Relaxed structures: Pnma SrSnO3(001) on Pn-3m Cu2O(110)

1 cell of SrSnO3(001) on 2 of Cu2O(110), with [100] along [1-10]; the film is strained by +4.9% and +4.8% in the plane and −3.7% along its normal. The learned potential PET-MAD placed the film on the substrate, for up to three pairs of terminations. DFT then relaxed up to 6 Å on each side of the interface, with the rest of the substrate held and the rest of the film rigid, and the same atoms of each slab alone.

The interface (64 Cu, 74 O, 14 Sn and 14 Sr atoms), relaxed in r2SCAN+rVV10:
166
Lattice="0 5.996 0 -8.4796 0 0 0 0 56" pbc="T T F"
Cu -6.662 3.002 6.967
Cu -2.422 3.002 6.967
O -6.235 0.005 7.65
O -1.995 0.005 7.65
O -8.43 3.002 7.62
O -4.191 3.002 7.62
Cu -5.117 1.411 7.778
Cu -0.877 1.411 7.778
Cu -5.115 4.595 7.782
Cu -0.875 4.595 7.782
Cu -7.337 0.005 9.097
Cu -3.097 0.005 9.097
Cu -7.556 2.997 9.283
Cu -3.316 2.997 9.283
O -8.429 0.005 10.596
O -4.189 0.005 10.596
Cu -5.24 1.518 10.639
Cu -1 1.518 10.639
Cu -5.236 4.486 10.634
Cu -0.996 4.486 10.634
O -6.327 3.004 10.663
O -2.087 3.004 10.663
Cu -7.42 0 12.118
Cu -3.18 0 12.118
Cu -7.42 2.998 12.118
Cu -3.18 2.998 12.118
O -6.36 0 13.617
O -2.12 0 13.617
Cu -5.3 1.499 13.617
Cu -1.06 1.499 13.617
O -4.24 2.998 13.617
O 0 2.998 13.617
Cu -5.3 4.497 13.617
Cu -1.06 4.497 13.617
Cu -7.42 0 15.116
Cu -3.18 0 15.116
Cu -7.42 2.998 15.116
Cu -3.18 2.998 15.116
O -4.24 0 16.615
O 0 0 16.615
Cu -5.3 1.499 16.615
Cu -1.06 1.499 16.615
O -6.36 2.998 16.615
O -2.12 2.998 16.615
Cu -5.3 4.497 16.615
Cu -1.06 4.497 16.615
Cu -7.42 0 18.114
Cu -3.18 0 18.114
Cu -7.42 2.998 18.114
Cu -3.18 2.998 18.114
O -6.36 0 19.613
O -2.12 0 19.613
Cu -5.3 1.499 19.613
Cu -1.06 1.499 19.613
O -4.24 2.998 19.613
O 0 2.998 19.613
Cu -5.3 4.497 19.613
Cu -1.06 4.497 19.613
Cu -7.42 0 21.112
Cu -3.18 0 21.112
Cu -7.42 2.998 21.112
Cu -3.18 2.998 21.112
O -4.24 0 22.611
O 0 0 22.611
Cu -5.3 1.499 22.611
Cu -1.06 1.499 22.611
O -6.36 2.998 22.611
O -2.12 2.998 22.611
Cu -5.3 4.497 22.611
Cu -1.06 4.497 22.611
Cu -7.42 0 24.11
Cu -3.18 0 24.11
Cu -7.42 2.998 24.11
Cu -3.18 2.998 24.11
O -6.229 0.051 25.491
Cu -0.999 1.452 25.55
Cu -5.202 1.565 25.54
Cu -1.03 4.429 25.588
Cu -5.204 4.532 25.595
O -2.069 5.95 25.556
O -8.414 2.948 25.651
O -4.138 3.049 25.681
Cu -3.332 0.086 26.899
Cu -7.439 5.948 26.855
Cu -3.268 2.919 27.306
Cu -7.579 2.999 27.307
O -0.306 5.846 28.068
O -4.588 0.137 28.254
Cu -1.385 1.327 28.441
Cu -1.276 4.235 28.416
Cu -5.669 4.588 28.545
Cu -5.64 1.602 28.59
O -2.388 2.774 28.905
O -6.711 3.05 28.923
Cu -3.17 5.65 29.408
Cu -7.794 0.259 29.568
O -1.68 4.954 30.413
O -4.998 4.684 30.578
Sr -3.185 3.164 31.338
Sr -7.284 3.526 31.305
O -7.345 0.306 31.367
Sn -5.215 0.298 31.701
Sn -1.143 0.376 31.691
O -3.189 0.712 32.05
O -0.782 2.246 32.44
O -5.539 2.182 32.51
O -0.771 5.139 33.226
O -5.55 5.146 33.316
O -3.15 3.466 33.943
Sn -1.035 3.336 34.241
Sr -7.4 0.587 34.265
Sn -5.274 3.327 34.259
Sr -3.168 0.018 34.487
O -7.404 3.176 34.565
O -5.013 1.58 35.389
O -1.29 1.57 35.365
O -4.982 4.574 35.889
O -1.32 4.575 35.885
O -7.392 0.199 36.716
Sn -5.272 0.31 37.033
Sn -1.032 0.308 37.034
Sr -3.15 3.064 36.957
Sr -7.393 3.552 37.111
O -3.152 0.414 37.349
O -5.563 2.041 38.179
O -0.742 2.037 38.18
O -5.558 5.039 38.64
O -0.745 5.034 38.639
O -3.152 3.405 39.469
Sr -7.392 0.553 39.709
Sn -5.272 3.308 39.787
Sn -1.032 3.306 39.785
Sr -3.148 0.066 39.862
O -7.391 3.204 40.102
O -4.982 1.573 40.928
O -1.316 1.575 40.932
O -4.982 4.574 41.394
O -1.32 4.575 41.389
O -7.392 0.199 42.22
Sn -5.272 0.31 42.537
Sn -1.032 0.308 42.538
Sr -3.15 3.064 42.461
Sr -7.393 3.552 42.615
O -3.152 0.414 42.853
O -5.563 2.041 43.683
O -0.742 2.037 43.684
O -5.558 5.039 44.144
O -0.745 5.034 44.143
O -3.152 3.442 45.019
Sr -7.392 0.573 45.134
Sr -3.152 0.034 45.333
Sn -5.281 3.298 45.31
Sn -1.022 3.297 45.31
O -7.391 3.161 45.616
O -5.067 1.462 46.226
O -1.239 1.464 46.226
O -5.067 4.41 47.099
O -1.237 4.41 47.097
O -7.391 5.94 47.707
Sn -5.281 0.321 47.886
Sn -1.02 0.321 47.885
O -3.152 0.278 48.005
Sr -3.152 2.87 48.173
Sr -7.39 3.183 48.164
O -5.402 1.908 49.016
O -0.894 1.906 49.016

The strained slab of Pnma SrSnO3(001) alone (42 O, 14 Sn and 14 Sr atoms), relaxed in r2SCAN+rVV10:
70
Lattice="0 5.996 0 -8.4796 0 0 0 0 32" pbc="T T F"
O -5.152 4.734 6.753
O -1.138 4.734 6.751
Sr -3.145 3.495 7.614
Sr -7.386 3.749 7.601
O -7.385 0.346 7.812
Sn -5.26 0.294 7.914
Sn -1.03 0.293 7.912
O -3.145 0.568 8.117
O -5.446 2.207 8.681
O -0.844 2.206 8.68
O -5.464 5.134 9.566
O -0.825 5.133 9.563
O -3.145 3.431 10.187
Sr -7.386 0.561 10.472
Sn -5.256 3.297 10.472
Sn -1.034 3.296 10.471
Sr -3.145 0.023 10.655
O -7.385 3.154 10.763
O -5.006 1.557 11.624
O -1.284 1.557 11.625
O -4.976 4.531 12.119
O -1.314 4.533 12.115
O -7.386 0.157 12.946
Sr -3.144 3.022 13.186
Sn -5.266 0.268 13.263
Sn -1.026 0.266 13.264
Sr -7.386 3.51 13.341
O -3.146 0.372 13.579
O -5.557 1.999 14.409
O -0.736 1.994 14.41
O -5.551 4.997 14.87
O -0.739 4.992 14.869
O -3.146 3.363 15.699
Sr -7.386 0.511 15.938
Sn -5.266 3.266 16.017
Sn -1.026 3.264 16.015
Sr -3.142 0.024 16.092
O -7.385 3.162 16.332
O -4.976 1.531 17.158
O -1.31 1.533 17.162
O -4.976 4.531 17.623
O -1.314 4.533 17.619
O -7.386 0.157 18.45
Sr -3.144 3.022 18.691
Sn -5.266 0.268 18.767
Sn -1.026 0.266 18.768
Sr -7.386 3.51 18.845
O -3.146 0.372 19.083
O -5.557 1.999 19.913
O -0.736 1.994 19.914
O -5.551 4.997 20.374
O -0.739 4.992 20.373
O -3.146 3.4 21.249
Sr -7.386 0.531 21.363
Sn -5.275 3.256 21.54
Sn -1.016 3.255 21.54
Sr -3.146 5.987 21.563
O -7.385 3.119 21.845
O -5.061 1.42 22.456
O -1.232 1.421 22.456
O -5.061 4.368 23.328
O -1.23 4.368 23.326
O -7.385 5.897 23.937
Sn -5.274 0.279 24.116
Sn -1.013 0.279 24.115
O -3.146 0.236 24.235
Sr -3.145 2.828 24.403
Sr -7.384 3.141 24.394
O -5.396 1.866 25.246
O -0.888 1.864 25.245

The interface (64 Cu, 74 O, 14 Sn and 14 Sr atoms), relaxed in r2SCAN+rVV10:
166
Lattice="0 5.996 0 -8.4796 0 0 0 0 56" pbc="T T F"
Cu -6.662 3.002 6.86
Cu -2.422 3.002 6.86
O -6.235 0.005 7.543
O -1.995 0.005 7.543
O -8.43 3.002 7.513
O -4.191 3.002 7.513
Cu -5.117 1.411 7.671
Cu -0.877 1.411 7.671
Cu -5.115 4.595 7.676
Cu -0.875 4.595 7.676
Cu -7.337 0.005 8.99
Cu -3.097 0.005 8.99
Cu -7.556 2.997 9.176
Cu -3.316 2.997 9.176
O -8.429 0.005 10.489
O -4.189 0.005 10.489
Cu -5.24 1.518 10.533
Cu -1 1.518 10.533
Cu -5.236 4.486 10.527
Cu -0.996 4.486 10.527
O -6.327 3.004 10.556
O -2.087 3.004 10.556
Cu -7.42 0 12.011
Cu -3.18 0 12.011
Cu -7.42 2.998 12.011
Cu -3.18 2.998 12.011
O -6.36 0 13.51
O -2.12 0 13.51
Cu -5.3 1.499 13.51
Cu -1.06 1.499 13.51
O -4.24 2.998 13.51
O 0 2.998 13.51
Cu -5.3 4.497 13.51
Cu -1.06 4.497 13.51
Cu -7.42 0 15.009
Cu -3.18 0 15.009
Cu -7.42 2.998 15.009
Cu -3.18 2.998 15.009
O -4.24 0 16.508
O 0 0 16.508
Cu -5.3 1.499 16.508
Cu -1.06 1.499 16.508
O -6.36 2.998 16.508
O -2.12 2.998 16.508
Cu -5.3 4.497 16.508
Cu -1.06 4.497 16.508
Cu -7.42 0 18.008
Cu -3.18 0 18.008
Cu -7.42 2.998 18.008
Cu -3.18 2.998 18.008
O -6.36 0 19.506
O -2.12 0 19.506
Cu -5.3 1.499 19.506
Cu -1.06 1.499 19.506
O -4.24 2.998 19.506
O 0 2.998 19.506
Cu -5.3 4.497 19.506
Cu -1.06 4.497 19.506
Cu -7.42 0 21.005
Cu -3.18 0 21.005
Cu -7.42 2.998 21.005
Cu -3.18 2.998 21.005
O -4.24 0 22.504
O 0 0 22.504
Cu -5.3 1.499 22.504
Cu -1.06 1.499 22.504
O -6.36 2.998 22.504
O -2.12 2.998 22.504
Cu -5.3 4.497 22.504
Cu -1.06 4.497 22.504
Cu -7.42 0 24.003
Cu -3.18 0 24.003
Cu -7.42 2.998 24.003
Cu -3.18 2.998 24.003
Cu -5.229 1.45 25.443
O -6.26 5.929 25.399
O -2.085 0.057 25.473
Cu -1.036 1.571 25.508
O -8.427 3.06 25.533
Cu -5.239 4.407 25.45
Cu -1.016 4.555 25.454
O -4.158 2.932 25.561
Cu -3.408 5.911 26.753
Cu -7.46 5.962 26.779
Cu -3.221 3.09 27.146
Cu -7.634 2.991 27.213
O -0.195 0.163 28.117
O -4.71 5.864 28.078
Cu -5.739 1.382 28.358
Cu -1.188 1.773 28.374
Cu -1.265 4.686 28.356
Cu -5.653 4.263 28.529
O -2.296 3.259 28.706
O -6.808 2.798 28.832
Cu -3.385 0.369 29.239
Cu -7.614 5.992 29.618
O -1.95 1.015 30.129
O -4.868 4.099 30.381
O -6.791 0.162 31.228
Sr -2.923 2.917 31.298
Sr -6.876 2.887 31.411
Sn -0.937 5.862 31.5
Sn -4.805 5.707 31.557
O -2.821 5.357 32.072
O -4.88 1.609 32.449
O -0.449 1.533 32.525
O -0.278 4.382 32.842
O -5.3 4.492 33.135
O -2.758 2.886 33.959
Sr -7.094 5.977 34.101
Sn -4.879 2.752 34.19
Sn -0.661 2.755 34.153
O -7.004 2.564 34.457
Sr -2.808 5.452 34.46
O -4.627 1.01 35.317
O -0.908 0.991 35.302
O -4.594 4.023 35.795
O -0.933 4.024 35.791
O -7.004 5.644 36.621
Sr -2.762 2.513 36.862
Sn -4.884 5.756 36.938
Sn -0.644 5.753 36.939
Sr -7.005 3.001 37.016
O -2.764 5.859 37.255
O -5.175 1.49 38.084
O -0.354 1.486 38.085
O -5.17 4.488 38.545
O -0.357 4.483 38.544
O -2.764 2.855 39.374
Sr -7.004 0.003 39.614
Sn -4.884 2.757 39.692
Sn -0.644 2.755 39.691
Sr -2.76 5.511 39.768
O -7.003 2.653 40.007
O -4.594 1.022 40.834
O -0.928 1.024 40.837
O -4.594 4.023 41.299
O -0.933 4.024 41.295
O -7.004 5.644 42.126
Sr -2.762 2.513 42.366
Sn -4.884 5.756 42.442
Sn -0.644 5.753 42.444
Sr -7.005 3.001 42.521
O -2.764 5.859 42.759
O -5.175 1.49 43.588
O -0.354 1.486 43.59
O -5.17 4.488 44.05
O -0.357 4.483 44.048
O -2.791 2.701 44.866
Sr -6.981 0.015 45.109
Sn -0.646 2.746 45.188
Sn -4.881 2.768 45.205
Sr -2.776 5.59 45.256
O -7.002 2.71 45.518
O -4.738 0.946 46.134
O -1.21 4.096 46.535
O -0.674 1.195 46.704
O -4.604 4.006 46.991
O -6.994 5.482 47.648
Sn -0.673 5.459 47.9
Sn -4.869 5.915 47.851
O -2.728 5.983 48.047
Sr -2.693 2.607 48.107
Sr -6.972 2.864 48.069
O -5.065 1.524 48.941
O -0.565 3.927 49.129

The strained slab of Pnma SrSnO3(001) alone (42 O, 14 Sn and 14 Sr atoms), relaxed in r2SCAN+rVV10:
70
Lattice="0 5.996 0 -8.4796 0 0 0 0 32" pbc="T T F"
O -0.687 1.573 6.589
O -4.713 3.976 6.717
Sr -2.791 2.647 7.607
Sr -7.082 2.869 7.58
O -7.036 5.487 7.661
Sn -0.605 0.025 7.782
Sn -4.886 5.576 7.801
O -2.767 0.011 8.009
O -5.153 1.487 8.678
O -0.659 4.256 8.948
O -0.079 1.32 9.213
O -4.967 4.541 9.515
O -2.766 2.743 10.183
Sr -6.954 5.807 10.42
Sn -4.889 2.725 10.454
Sn -0.647 2.733 10.489
Sr -2.778 5.491 10.552
O -6.989 2.897 10.768
O -4.69 0.985 11.566
O -0.966 1.036 11.698
O -4.593 4.007 12.084
O -0.931 4.008 12.08
O -7.003 5.628 12.911
Sr -2.76 2.497 13.152
Sn -4.883 5.74 13.228
Sn -0.642 5.737 13.229
Sr -7.003 2.985 13.306
O -2.762 5.843 13.544
O -5.174 1.474 14.374
O -0.353 1.47 14.375
O -5.168 4.472 14.835
O -0.356 4.467 14.834
O -2.763 2.839 15.664
Sr -7.003 5.983 15.903
Sn -4.882 2.741 15.982
Sn -0.643 2.739 15.98
Sr -2.759 5.495 16.058
O -7.001 2.637 16.297
O -4.593 1.006 17.123
O -0.926 1.008 17.127
O -4.593 4.007 17.589
O -0.931 4.008 17.584
O -7.003 5.628 18.415
Sr -2.76 2.497 18.656
Sn -4.883 5.74 18.732
Sn -0.642 5.737 18.733
Sr -7.003 2.985 18.81
O -2.762 5.843 19.048
O -5.174 1.474 19.878
O -0.353 1.47 19.879
O -5.168 4.472 20.339
O -0.356 4.467 20.338
O -2.79 2.685 21.156
Sr -6.98 5.995 21.398
Sn -0.645 2.73 21.478
Sn -4.879 2.752 21.495
Sr -2.775 5.574 21.546
O -7 2.694 21.808
O -4.737 0.93 22.424
O -1.208 4.08 22.825
O -0.672 1.179 22.994
O -4.603 3.99 23.281
O -6.992 5.466 23.937
Sn -4.868 5.899 24.14
Sn -0.672 5.443 24.189
O -2.726 5.967 24.337
Sr -2.692 2.591 24.397
Sr -6.971 2.848 24.359
O -5.063 1.508 25.23
O -0.564 3.911 25.418
